Relaxed structures: P63cm YInO3(10-10) on I-42d CuInTe2(001)

1 cell of YInO3(10-10) on 2 of CuInTe2(001), with [1-210] along [100]; the film is strained by +1.3% and −1.1% in the plane and +0.0% along its normal. The learned potential PET-MAD placed the film on the substrate, for up to three pairs of terminations. DFT then relaxed up to 6 Å on each side of the interface, with the rest of the substrate held and the rest of the film rigid, and the same atoms of each slab alone.

The interface (16 Cu, 40 In, 72 O, 32 Te and 24 Y atoms), relaxed in r2SCAN+rVV10:
184
Lattice="6.2088 0 0 0 12.4177 0 0 0 60.48" pbc="T T F"
Te 1.667 4.446 7.152
Te 1.667 10.655 7.152
Cu 0.487 3.672 9.182
Cu 0.487 9.881 9.182
In 2.628 5.711 9.271
In 2.628 11.92 9.271
Te 1.563 1.746 10.588
Te 4.738 4.439 10.639
Te 1.563 7.954 10.588
Te 4.738 10.648 10.639
In 0.004 0.044 12.209
Cu 3.118 3.091 12.16
In 0.004 6.253 12.209
Cu 3.118 9.3 12.16
Te 4.444 1.552 13.735
Te 1.765 4.657 13.735
Te 4.444 7.761 13.735
Te 1.765 10.865 13.735
Cu 3.104 0 15.286
In 0 3.104 15.286
Cu 3.104 6.209 15.286
In 0 9.313 15.286
Te 1.552 1.34 16.837
Te 4.657 4.869 16.837
Te 1.552 7.549 16.837
Te 4.657 11.078 16.837
Cu 0 0 18.388
In 3.104 3.104 18.388
Cu 0 6.209 18.388
In 3.104 9.313 18.388
Te 4.869 1.552 19.939
Te 1.34 4.657 19.939
Te 4.869 7.761 19.939
Te 1.34 10.865 19.939
In 3.104 0 21.489
Cu 0 3.104 21.489
In 3.104 6.209 21.489
Cu 0 9.313 21.489
Te 1.552 1.765 23.04
Te 4.657 4.444 23.04
Te 1.552 7.973 23.04
Te 4.657 10.653 23.04
In 0 0 24.591
Cu 3.104 3.104 24.591
In 0 6.209 24.591
Cu 3.104 9.313 24.591
Te 4.444 1.552 26.142
Te 1.765 4.657 26.142
Te 4.444 7.761 26.142
Te 1.765 10.865 26.142
Cu 3.062 6.191 27.625
Cu 3.067 0.076 27.688
In 0.025 9.288 27.72
In 0.067 3.004 27.763
Te 4.78 11.168 29.099
Te 4.484 4.757 29.211
Te 1.384 7.258 29.261
Te 1.914 1.683 29.359
Cu 5.294 6.947 30.155
Cu 0.57 12.162 30.298
In 2.583 10.73 30.973
Te 3.329 7.931 31.313
In 3.684 3.444 31.615
Te 5.247 1.207 31.897
O 4.61 4.63 33.137
O 2.981 10.811 33.135
In 2.898 0.593 33.337
O 2.461 2.801 33.262
O 0.686 6.153 33.42
In 4.92 6.78 33.371
Y 0.546 3.896 33.599
Y 0.745 10.182 33.667
O 1.018 0.013 33.847
O 5.202 8.802 33.762
O 5.704 2.74 35.131
In 1.706 6.769 35.111
O 1.836 8.884 35.055
O 3.789 0.272 35.234
In 5.846 0.607 35.209
O 3.792 6.373 35.168
Y 3.832 10.029 35.177
Y 3.719 3.898 35.26
O 1.602 4.602 35.421
O 5.895 10.854 35.472
In 2.705 0.535 37.001
O 0.635 0.98 37.045
O 2.898 2.651 37.011
O 4.931 4.659 37.03
In 4.796 6.77 37.006
O 0.695 7.146 36.968
O 4.608 8.841 37.047
O 2.566 10.838 37.005
Y 0.638 3.387 37.083
Y 0.661 9.584 37.067
O 1.582 4.651 38.683
O 5.902 10.86 38.682
O 3.732 0.212 38.834
In 5.812 0.551 38.835
Y 3.744 3.861 38.835
O 3.753 6.422 38.835
In 1.672 6.761 38.834
Y 3.741 10.07 38.833
O 5.726 2.64 38.991
O 1.759 8.848 38.989
O 2.622 2.639 40.49
O 4.864 8.848 40.489
O 0.628 0.212 40.645
In 2.708 0.552 40.645
Y 0.639 3.861 40.645
O 0.649 6.421 40.645
In 4.777 6.761 40.645
Y 0.636 10.07 40.645
O 4.686 4.651 40.797
O 2.798 10.86 40.795
In 5.812 0.55 42.456
O 3.731 0.931 42.458
O 5.993 2.638 42.457
Y 3.741 3.384 42.456
O 1.841 4.649 42.457
In 1.672 6.758 42.456
O 3.752 7.139 42.456
O 1.492 8.847 42.456
Y 3.742 9.593 42.456
O 5.643 10.858 42.456
O 4.686 4.651 44.116
O 2.798 10.86 44.116
O 0.627 0.212 44.268
In 2.707 0.551 44.269
Y 0.639 3.861 44.269
O 0.648 6.422 44.269
In 4.777 6.761 44.268
Y 0.636 10.07 44.267
O 2.621 2.64 44.425
O 4.863 8.848 44.423
O 5.726 2.639 45.924
O 1.759 8.848 45.923
O 3.732 0.212 46.079
In 5.813 0.552 46.079
Y 3.743 3.861 46.079
O 3.754 6.421 46.079
In 1.673 6.761 46.079
Y 3.74 10.07 46.079
O 1.582 4.651 46.231
O 5.902 10.86 46.23
In 2.707 0.55 47.89
O 0.626 0.931 47.892
O 2.889 2.638 47.891
Y 0.636 3.384 47.89
O 4.945 4.649 47.891
In 4.776 6.758 47.89
O 0.647 7.139 47.89
O 4.596 8.847 47.89
Y 0.638 9.593 47.89
O 2.538 10.858 47.89
O 1.589 4.635 49.54
O 5.895 10.845 49.539
O 3.694 0.2 49.736
In 5.788 0.539 49.692
Y 3.745 3.865 49.661
O 3.791 6.41 49.738
In 1.696 6.748 49.691
Y 3.738 10.072 49.66
O 5.729 2.635 49.854
O 1.756 8.843 49.851
O 2.597 2.649 51.306
O 4.888 8.858 51.306
O 0.584 0.122 51.502
O 0.694 6.332 51.504
In 2.63 0.522 51.558
Y 0.632 3.838 51.57
In 4.854 6.732 51.559
Y 0.642 10.046 51.569
O 4.689 4.598 51.663
O 2.796 10.806 51.66
Y 3.704 3.272 53.101
Y 3.781 9.482 53.101
In 5.537 0.496 53.208
O 5.868 2.509 53.188
In 1.948 6.706 53.209
O 1.615 8.718 53.19
O 3.504 1.008 53.369
O 2.009 4.682 53.368
O 3.983 7.219 53.369
O 5.48 10.887 53.368

The strained slab of P63cm YInO3(10-10) alone (24 In, 72 O and 24 Y atoms), relaxed in r2SCAN+rVV10:
120
Lattice="6.2088 0 0 0 12.4177 0 0 0 33.6" pbc="T T F"
O 0.383 0.036 6.83
O 4.724 4.703 6.78
O 0.81 6.244 6.829
O 2.677 10.912 6.78
In 2.419 0.527 6.966
O 2.381 2.551 7.049
In 4.982 6.736 6.966
O 5.02 8.76 7.047
Y 0.602 3.936 7.078
Y 0.59 10.146 7.077
O 5.691 2.671 8.514
O 1.71 8.88 8.513
In 5.705 0.556 8.621
Y 3.705 3.813 8.63
In 1.696 6.765 8.62
Y 3.695 10.022 8.63
O 3.652 0.215 8.691
O 3.749 6.424 8.69
O 1.575 4.61 8.899
O 5.825 10.818 8.899
In 2.639 0.513 10.499
O 0.547 0.915 10.452
O 2.844 2.605 10.505
Y 0.597 3.342 10.524
O 4.899 4.6 10.478
In 4.76 6.722 10.499
O 0.644 7.124 10.45
O 4.555 8.814 10.504
Y 0.594 9.551 10.524
O 2.501 10.808 10.477
O 1.539 4.607 12.144
O 5.859 10.815 12.144
O 3.689 0.167 12.295
In 5.769 0.506 12.297
Y 3.701 3.817 12.296
O 3.71 6.377 12.296
In 1.63 6.716 12.295
Y 3.698 10.025 12.295
O 5.683 2.595 12.453
O 1.716 8.804 12.451
O 2.579 2.595 13.951
O 4.821 8.804 13.951
O 0.585 0.167 14.107
In 2.666 0.507 14.107
Y 0.596 3.816 14.107
O 0.607 6.376 14.107
In 4.734 6.716 14.106
Y 0.593 10.025 14.107
O 4.644 4.607 14.259
O 2.755 10.815 14.257
In 5.769 0.506 15.918
O 3.688 0.886 15.919
O 5.951 2.594 15.919
Y 3.698 3.34 15.918
O 1.798 4.604 15.919
In 1.629 6.713 15.918
O 3.709 7.094 15.917
O 1.449 8.803 15.918
Y 3.7 9.548 15.917
O 5.6 10.814 15.917
O 4.644 4.607 17.578
O 2.755 10.815 17.578
O 0.585 0.167 17.729
In 2.665 0.506 17.731
Y 0.597 3.817 17.73
O 0.606 6.377 17.73
In 4.734 6.716 17.729
Y 0.594 10.025 17.729
O 2.579 2.595 17.887
O 4.821 8.804 17.885
O 5.684 2.595 19.385
O 1.716 8.804 19.385
O 3.69 0.167 19.541
In 5.77 0.507 19.541
Y 3.7 3.816 19.541
O 3.711 6.376 19.541
In 1.63 6.716 19.54
Y 3.698 10.025 19.541
O 1.539 4.607 19.693
O 5.86 10.815 19.691
In 2.665 0.506 21.352
O 0.584 0.886 21.353
O 2.846 2.594 21.353
Y 0.594 3.34 21.352
O 4.903 4.604 21.353
In 4.734 6.713 21.352
O 0.605 7.094 21.351
O 4.553 8.803 21.352
Y 0.595 9.548 21.351
O 2.495 10.814 21.351
O 1.546 4.59 23.002
O 5.853 10.8 23
Y 3.703 3.82 23.122
Y 3.696 10.028 23.121
O 3.651 0.155 23.197
In 5.745 0.494 23.153
O 3.749 6.365 23.2
In 1.653 6.703 23.153
O 5.687 2.59 23.316
O 1.713 8.798 23.313
O 2.555 2.605 24.767
O 4.846 8.814 24.768
O 0.541 0.078 24.964
In 2.587 0.477 25.019
Y 0.59 3.794 25.032
O 0.651 6.287 24.965
In 4.812 6.687 25.021
Y 0.6 10.002 25.031
O 4.646 4.553 25.124
O 2.753 10.761 25.122
O 5.825 2.464 26.649
Y 3.661 3.227 26.562
Y 3.738 9.437 26.562
In 5.494 0.451 26.669
In 1.906 6.661 26.671
O 1.573 8.673 26.652
O 3.461 0.964 26.831
O 1.966 4.637 26.829
O 3.94 7.175 26.831
O 5.437 10.842 26.83

The interface (16 Cu, 40 In, 72 O, 32 Te and 24 Y atoms), relaxed in r2SCAN+rVV10:
184
Lattice="6.2088 0 0 0 12.4177 0 0 0 60.48" pbc="T T F"
Te 1.667 4.446 7.158
Te 1.667 10.655 7.158
Cu 0.487 3.672 9.187
Cu 0.487 9.881 9.187
In 2.628 5.711 9.277
In 2.628 11.92 9.277
Te 1.563 1.746 10.593
Te 4.738 4.439 10.645
Te 1.563 7.954 10.593
Te 4.738 10.648 10.645
In 0.004 0.044 12.214
Cu 3.118 3.091 12.165
In 0.004 6.253 12.214
Cu 3.118 9.3 12.165
Te 4.444 1.552 13.741
Te 1.765 4.657 13.741
Te 4.444 7.761 13.741
Te 1.765 10.865 13.741
Cu 3.104 0 15.291
In 0 3.104 15.291
Cu 3.104 6.209 15.291
In 0 9.313 15.291
Te 1.552 1.34 16.842
Te 4.657 4.869 16.842
Te 1.552 7.549 16.842
Te 4.657 11.078 16.842
Cu 0 0 18.393
In 3.104 3.104 18.393
Cu 0 6.209 18.393
In 3.104 9.313 18.393
Te 4.869 1.552 19.944
Te 1.34 4.657 19.944
Te 4.869 7.761 19.944
Te 1.34 10.865 19.944
In 3.104 0 21.494
Cu 0 3.104 21.494
In 3.104 6.209 21.494
Cu 0 9.313 21.494
Te 1.552 1.765 23.045
Te 4.657 4.444 23.045
Te 1.552 7.973 23.045
Te 4.657 10.653 23.045
In 0 0 24.596
Cu 3.104 3.104 24.596
In 0 6.209 24.596
Cu 3.104 9.313 24.596
Te 4.444 1.552 26.147
Te 1.765 4.657 26.147
Te 4.444 7.761 26.147
Te 1.765 10.865 26.147
Cu 3.058 0.076 27.678
In 0.011 3.079 27.749
Cu 3.119 6.169 27.696
In 0.019 9.26 27.656
Te 4.67 11.062 29.062
Te 1.777 1.588 29.335
Te 1.653 7.625 29.252
Te 4.558 4.788 29.364
Cu 5.689 6.868 30.197
Cu 0.368 12.138 30.338
In 2.27 10.473 30.711
In 3.403 3.141 31.456
Te 3.99 8.188 31.484
Te 5.098 1.002 31.975
O 2.155 2.468 33.064
O 4.29 4.212 33.222
O 5 8.687 33.232
In 2.699 0.276 33.257
In 4.496 6.286 33.307
O 2.705 10.517 33.255
O 0.307 5.923 33.406
Y 0.347 3.647 33.528
Y 0.495 10.098 33.569
O 0.877 12.239 33.999
In 1.379 6.59 35.047
O 3.497 6.944 35.054
O 1.265 8.712 35.117
Y 3.528 9.413 35.079
In 5.571 0.442 35.176
O 3.506 0.828 35.184
O 5.709 2.573 35.222
Y 3.435 3.179 35.184
O 1.611 4.435 35.195
O 5.327 10.688 35.215
O 4.384 4.492 36.776
O 2.528 10.659 36.765
In 2.414 0.36 36.917
O 0.382 6.259 36.908
In 4.492 6.599 36.931
O 0.346 0.034 36.999
Y 0.362 3.712 37.002
Y 0.355 9.903 36.99
O 2.327 2.473 37.125
O 4.583 8.67 37.096
O 5.429 2.475 38.602
O 1.462 8.684 38.602
O 3.435 0.048 38.757
In 5.516 0.388 38.758
Y 3.446 3.697 38.758
O 3.457 6.257 38.758
In 1.376 6.597 38.757
Y 3.444 9.906 38.758
O 1.285 4.487 38.91
O 5.605 10.696 38.908
In 2.411 0.386 40.569
O 0.33 0.767 40.57
O 2.592 2.474 40.57
Y 0.34 3.22 40.569
O 4.649 4.485 40.57
In 4.479 6.594 40.569
O 0.35 6.975 40.568
O 4.299 8.683 40.569
Y 0.341 9.429 40.568
O 2.241 10.694 40.568
O 1.285 4.487 42.229
O 5.605 10.696 42.229
O 3.435 0.048 42.38
In 5.515 0.387 42.381
Y 3.447 3.698 42.381
O 3.456 6.258 42.381
In 1.375 6.597 42.38
Y 3.444 9.906 42.38
O 5.429 2.476 42.538
O 1.462 8.684 42.535
O 2.325 2.475 44.036
O 4.567 8.684 44.035
O 0.331 0.048 44.191
In 2.412 0.388 44.191
Y 0.342 3.697 44.191
O 0.352 6.257 44.191
In 4.48 6.597 44.191
Y 0.339 9.906 44.191
O 4.39 4.487 44.343
O 2.501 10.696 44.342
In 5.515 0.386 46.002
O 3.434 0.767 46.004
O 5.697 2.474 46.003
Y 3.444 3.22 46.003
O 1.544 4.485 46.004
In 1.375 6.594 46.003
O 3.455 6.975 46.002
O 1.195 8.683 46.003
Y 3.446 9.429 46.002
O 5.346 10.694 46.002
O 4.389 4.487 47.663
O 2.501 10.696 47.663
O 0.33 0.048 47.814
In 2.411 0.387 47.815
Y 0.343 3.698 47.815
O 0.351 6.258 47.815
In 4.48 6.597 47.814
Y 0.34 9.906 47.814
O 2.325 2.476 47.972
O 4.566 8.684 47.969
O 5.438 2.484 49.453
O 1.454 8.693 49.453
In 5.497 0.397 49.614
Y 3.452 3.684 49.578
In 1.394 6.606 49.615
Y 3.438 9.892 49.578
O 3.405 0.072 49.656
O 3.487 6.282 49.656
O 1.299 4.486 49.777
O 5.592 10.694 49.776
O 0.301 0.802 51.427
O 4.685 4.459 51.351
O 0.381 7.012 51.427
O 2.208 10.667 51.352
In 2.354 0.401 51.484
O 2.582 2.518 51.463
Y 0.353 3.235 51.491
In 4.537 6.609 51.484
O 4.31 8.728 51.464
Y 0.328 9.444 51.49
Y 3.518 3.791 53.041
Y 3.374 9.998 53.042
In 5.253 0.359 53.133
O 1.351 4.547 53.096
In 1.642 6.568 53.132
O 5.542 10.755 53.096
O 5.197 2.38 53.331
O 3.681 6.093 53.297
O 1.694 8.588 53.333
O 3.216 12.302 53.295

The strained slab of P63cm YInO3(10-10) alone (24 In, 72 O and 24 Y atoms), relaxed in r2SCAN+rVV10:
120
Lattice="6.2088 0 0 0 12.4177 0 0 0 33.6" pbc="T T F"
O 2.081 2.386 6.771
O 0.547 6.09 6.797
O 4.791 8.595 6.771
O 0.117 12.299 6.798
In 2.148 0.363 6.95
Y 0.398 3.788 7.048
O 4.444 4.544 7.009
In 4.724 6.572 6.95
Y 0.265 9.998 7.048
O 2.427 10.752 7.008
In 5.45 0.401 8.602
O 5.677 2.521 8.63
Y 3.445 3.24 8.6
In 1.422 6.61 8.602
O 1.194 8.73 8.629
Y 3.426 9.449 8.6
O 3.395 0.809 8.656
O 1.57 4.462 8.74
O 3.476 7.018 8.656
O 5.302 10.671 8.74
O 4.393 4.485 10.315
O 2.479 10.694 10.314
O 0.291 0.072 10.429
O 0.371 6.281 10.428
In 2.384 0.398 10.469
Y 0.336 3.68 10.507
In 4.488 6.607 10.469
Y 0.326 9.889 10.506
O 2.32 2.487 10.639
O 4.551 8.696 10.638
O 5.419 2.477 12.116
O 1.452 8.686 12.116
O 3.425 0.049 12.271
In 5.506 0.389 12.271
Y 3.436 3.698 12.271
O 3.447 6.258 12.271
In 1.366 6.599 12.271
Y 3.434 9.908 12.271
O 1.275 4.489 12.423
O 5.595 10.697 12.422
In 2.401 0.388 14.082
O 0.32 0.768 14.084
O 2.582 2.476 14.083
Y 0.33 3.222 14.083
O 4.639 4.486 14.084
In 4.47 6.595 14.083
O 0.341 6.976 14.082
O 4.289 8.685 14.083
Y 0.331 9.43 14.082
O 2.231 10.695 14.082
O 1.275 4.489 15.743
O 5.595 10.697 15.742
O 3.425 0.049 15.894
In 5.505 0.388 15.895
Y 3.437 3.699 15.895
O 3.446 6.259 15.895
In 1.365 6.598 15.894
Y 3.434 9.907 15.893
O 1.452 8.685 16.049
O 5.419 2.477 16.051
O 2.315 2.477 17.55
O 4.557 8.686 17.549
O 0.321 0.049 17.705
In 2.401 0.389 17.705
Y 0.332 3.698 17.706
O 0.342 6.258 17.705
In 4.47 6.599 17.705
Y 0.329 9.908 17.705
O 4.38 4.489 17.857
O 2.491 10.697 17.856
In 5.505 0.388 19.516
O 3.424 0.768 19.518
O 5.686 2.476 19.517
Y 3.434 3.222 19.517
O 1.534 4.486 19.517
In 1.365 6.595 19.517
O 3.445 6.976 19.516
O 1.185 8.685 19.517
Y 3.435 9.43 19.516
O 5.336 10.695 19.516
O 4.38 4.489 21.177
O 2.491 10.697 21.176
O 0.32 0.049 21.328
In 2.401 0.388 21.329
Y 0.333 3.699 21.329
O 0.341 6.259 21.329
In 4.47 6.598 21.328
Y 0.33 9.907 21.327
O 2.315 2.477 21.485
O 4.556 8.685 21.483
O 5.428 2.486 22.967
O 1.444 8.694 22.967
In 5.487 0.398 23.128
Y 3.442 3.686 23.092
In 1.384 6.607 23.129
Y 3.428 9.893 23.092
O 3.395 0.073 23.17
O 3.477 6.284 23.17
O 1.289 4.487 23.291
O 5.582 10.695 23.29
O 0.291 0.804 24.941
O 4.675 4.461 24.865
O 0.371 7.013 24.941
O 2.197 10.668 24.866
In 2.344 0.402 24.998
O 2.572 2.52 24.977
Y 0.343 3.236 25.005
In 4.527 6.611 24.998
O 4.3 8.729 24.978
Y 0.318 9.445 25.004
In 5.243 0.36 26.647
Y 3.508 3.792 26.555
O 1.341 4.548 26.61
In 1.632 6.569 26.646
Y 3.364 9.999 26.556
O 5.532 10.756 26.61
O 5.187 2.381 26.845
O 3.671 6.094 26.811
O 1.684 8.589 26.847
O 3.205 12.303 26.809

The interface (16 Cu, 40 In, 72 O, 32 Te and 24 Y atoms), relaxed in r2SCAN+rVV10:
184
Lattice="6.2088 0 0 0 12.4177 0 0 0 60.48" pbc="T T F"
Te 1.667 4.446 7.156
Te 1.667 10.655 7.156
Cu 0.487 3.672 9.186
Cu 0.487 9.881 9.186
In 2.628 5.711 9.275
In 2.628 11.92 9.275
Te 1.563 1.746 10.592
Te 4.738 4.439 10.643
Te 1.563 7.954 10.592
Te 4.738 10.648 10.643
In 0.004 0.044 12.212
Cu 3.118 3.091 12.164
In 0.004 6.253 12.212
Cu 3.118 9.3 12.164
Te 4.444 1.552 13.739
Te 1.765 4.657 13.739
Te 4.444 7.761 13.739
Te 1.765 10.865 13.739
Cu 3.104 0 15.29
In 0 3.104 15.29
Cu 3.104 6.209 15.29
In 0 9.313 15.29
Te 1.552 1.34 16.841
Te 4.657 4.869 16.841
Te 1.552 7.549 16.841
Te 4.657 11.078 16.841
Cu 0 0 18.392
In 3.104 3.104 18.392
Cu 0 6.209 18.392
In 3.104 9.313 18.392
Te 4.869 1.552 19.942
Te 1.34 4.657 19.942
Te 4.869 7.761 19.942
Te 1.34 10.865 19.942
In 3.104 0 21.493
Cu 0 3.104 21.493
In 3.104 6.209 21.493
Cu 0 9.313 21.493
Te 1.552 1.765 23.044
Te 4.657 4.444 23.044
Te 1.552 7.973 23.044
Te 4.657 10.653 23.044
In 0 0 24.595
Cu 3.104 3.104 24.595
In 0 6.209 24.595
Cu 3.104 9.313 24.595
Te 4.444 1.552 26.146
Te 1.765 4.657 26.146
Te 4.444 7.761 26.146
Te 1.765 10.865 26.146
In 0.159 2.908 27.566
Cu 3.039 6.271 27.711
Cu 3.106 12.409 27.749
In 6.141 9.409 27.777
Te 4.906 4.854 28.877
Te 1.736 7.892 29.277
Te 1.621 1.413 29.351
Te 4.481 11.055 29.496
Cu 5.497 0.802 30.182
Cu 0.481 6 30.348
In 2.067 4.078 30.927
Te 4.702 3.014 31.104
In 3.18 9.27 31.465
Te 4.804 7.046 31.864
In 2.278 6.311 33.123
O 1.895 8.552 33.064
O 3.967 10.451 33.131
In 4.384 0.081 33.223
O 2.299 4.025 33.216
O 0.16 11.916 33.295
O 4.586 2.108 33.391
Y 0.022 9.674 33.479
Y 0.118 3.635 33.66
O 0.518 5.787 34
O 3.194 0.383 35.006
O 0.993 2.192 35.027
O 5.272 8.53 35.025
In 1.105 0.059 35.054
Y 3.158 2.925 35.065
In 5.169 6.369 35.13
O 3.116 6.746 35.076
Y 3.098 9.187 35.14
O 1.17 10.354 35.304
O 5.009 4.207 35.364
O 1.988 4.167 36.747
In 2.048 6.256 36.841
O 4.196 10.398 36.761
In 4.147 0.062 36.894
O 0.037 0.384 36.876
Y 6.203 2.964 36.98
O 6.19 6.68 36.955
Y 0.007 9.187 36.983
O 4.046 2.154 37.078
O 2.167 8.39 37.063
In 1.016 0.07 38.726
O 1.185 2.179 38.727
Y 3.085 3.443 38.726
O 5.337 4.189 38.727
O 3.075 5.896 38.728
In 5.156 6.277 38.726
O 4.986 8.387 38.726
Y 3.086 9.652 38.726
O 0.836 10.398 38.726
O 3.096 12.106 38.725
O 4.03 2.176 40.386
O 2.142 8.385 40.386
In 4.12 0.067 40.538
O 6.201 0.406 40.538
Y 6.192 2.966 40.538
In 2.051 6.276 40.539
O 6.18 6.615 40.537
Y 6.189 9.175 40.537
O 1.965 4.188 40.695
O 4.207 10.397 40.693
O 5.07 4.188 42.193
O 1.103 10.396 42.193
In 1.017 0.066 42.349
O 3.097 0.407 42.349
Y 3.087 2.966 42.349
In 5.157 6.276 42.349
O 3.076 6.616 42.349
Y 3.084 9.175 42.349
O 0.926 2.176 42.501
O 5.246 8.385 42.499
In 4.12 0.07 44.16
O 4.289 2.179 44.161
Y 6.189 3.443 44.16
O 2.233 4.189 44.161
O 6.179 5.896 44.161
In 2.051 6.277 44.16
O 1.882 8.387 44.16
Y 6.191 9.652 44.16
O 3.94 10.398 44.16
O 6.2 12.106 44.159
O 0.926 2.176 45.82
O 5.246 8.385 45.82
In 1.016 0.067 45.972
O 3.096 0.406 45.972
Y 3.088 2.966 45.972
In 5.156 6.276 45.973
O 3.075 6.615 45.971
Y 3.085 9.175 45.971
O 5.07 4.188 46.129
O 1.103 10.397 46.127
O 1.966 4.188 47.627
O 4.207 10.396 47.627
In 4.121 0.066 47.782
O 6.202 0.407 47.783
Y 6.191 2.966 47.783
In 2.052 6.276 47.783
O 6.181 6.616 47.783
Y 6.189 9.175 47.783
O 4.03 2.176 47.935
O 2.142 8.385 47.933
In 1.044 0.063 49.577
O 1.181 2.185 49.603
Y 3.087 3.446 49.555
O 5.335 4.181 49.582
O 3.038 5.876 49.628
In 5.129 6.271 49.576
O 4.991 8.394 49.601
Y 3.085 9.654 49.555
O 0.838 10.39 49.581
O 3.135 12.084 49.627
O 4.063 2.176 51.182
O 2.111 8.385 51.184
O 0.031 0.367 51.384
O 6.144 6.578 51.382
In 4.189 0.019 51.458
Y 6.199 2.963 51.452
In 1.984 6.229 51.459
Y 6.183 9.173 51.45
O 1.973 4.116 51.572
O 4.201 10.324 51.571
Y 3.099 2.838 53.004
Y 3.076 9.049 53.006
In 1.281 0.044 53.106
O 4.876 4.229 53.053
In 4.899 6.253 53.105
O 1.299 10.438 53.058
O 3.324 0.532 53.263
O 1.012 2.067 53.311
O 2.857 6.741 53.259
O 5.165 8.277 53.309

The strained slab of P63cm YInO3(10-10) alone (24 In, 72 O and 24 Y atoms), relaxed in r2SCAN+rVV10:
120
Lattice="6.2088 0 0 0 12.4177 0 0 0 33.6" pbc="T T F"
O 4.541 2.207 6.791
O 6.054 5.87 6.78
O 1.798 8.415 6.792
O 0.285 12.079 6.78
In 4.466 0.178 6.925
In 1.873 6.386 6.925
Y 0.031 3.607 7.042
O 2.195 4.367 6.963
Y 0.099 9.815 7.042
O 4.144 10.576 6.963
O 1.012 2.286 8.483
O 5.327 8.495 8.483
In 1.175 0.151 8.582
O 3.224 0.553 8.632
Y 3.167 3.046 8.571
In 5.164 6.36 8.582
O 3.114 6.761 8.632
Y 3.171 9.255 8.571
O 5.127 4.234 8.84
O 1.211 10.443 8.84
O 2.051 4.244 10.29
O 4.287 10.453 10.29
In 4.226 0.132 10.443
O 0.112 0.477 10.402
In 2.112 6.34 10.443
O 0.018 6.685 10.402
Y 0.068 3.021 10.479
Y 0.061 9.229 10.478
O 4.122 2.246 10.602
O 2.216 8.455 10.601
In 1.099 0.121 12.247
O 1.268 2.23 12.248
Y 3.168 3.495 12.247
O 5.42 4.241 12.248
O 3.158 5.948 12.248
In 5.239 6.329 12.247
O 5.069 8.438 12.247
Y 3.169 9.704 12.247
O 0.919 10.449 12.247
O 3.179 12.158 12.246
O 4.113 2.228 13.907
O 2.225 8.437 13.907
In 4.204 0.118 14.058
O 0.075 0.457 14.059
Y 0.066 3.017 14.059
In 2.134 6.328 14.06
O 0.054 6.667 14.058
Y 0.063 9.227 14.058
O 2.048 4.239 14.216
O 4.29 10.449 14.214
O 5.153 4.239 15.714
O 1.186 10.448 15.714
In 1.1 0.118 15.869
O 3.18 0.458 15.87
Y 3.17 3.018 15.87
In 5.24 6.327 15.87
O 3.159 6.667 15.87
Y 3.167 9.226 15.87
O 1.009 2.228 16.022
O 5.329 8.437 16.02
In 4.203 0.121 17.681
O 4.372 2.23 17.682
Y 0.063 3.495 17.681
O 2.316 4.241 17.682
O 0.053 5.948 17.682
In 2.134 6.329 17.681
O 1.965 8.438 17.68
Y 0.065 9.704 17.68
O 4.023 10.449 17.681
O 0.074 12.158 17.68
O 1.009 2.228 19.341
O 5.329 8.437 19.341
In 1.099 0.118 19.492
O 3.18 0.457 19.493
Y 3.171 3.017 19.493
In 5.239 6.328 19.494
O 3.159 6.667 19.492
Y 3.168 9.227 19.492
O 5.153 4.239 19.65
O 1.186 10.449 19.648
O 2.049 4.239 21.148
O 4.29 10.448 21.148
In 4.204 0.118 21.303
O 0.076 0.458 21.304
Y 0.066 3.018 21.304
In 2.135 6.327 21.304
O 0.055 6.667 21.304
Y 0.063 9.226 21.304
O 4.113 2.228 21.456
O 2.225 8.437 21.454
In 1.127 0.115 23.098
O 1.264 2.236 23.124
Y 3.17 3.498 23.076
O 5.418 4.232 23.102
O 3.121 5.928 23.149
In 5.212 6.323 23.097
O 5.074 8.445 23.122
Y 3.168 9.706 23.076
O 0.921 10.441 23.102
O 3.218 12.135 23.148
O 4.146 2.228 24.703
O 2.194 8.437 24.705
O 0.114 0.419 24.905
O 0.019 6.63 24.902
In 4.272 0.071 24.979
Y 0.073 3.015 24.973
In 2.067 6.281 24.98
Y 0.058 9.225 24.971
O 2.056 4.168 25.093
O 4.284 10.375 25.092
Y 3.182 2.89 26.525
Y 3.159 9.101 26.527
In 1.364 0.095 26.627
O 4.959 4.281 26.574
In 4.982 6.304 26.626
O 1.382 10.49 26.579
O 3.407 0.584 26.784
O 1.095 2.119 26.831
O 2.94 6.792 26.78
O 5.248 8.328 26.829
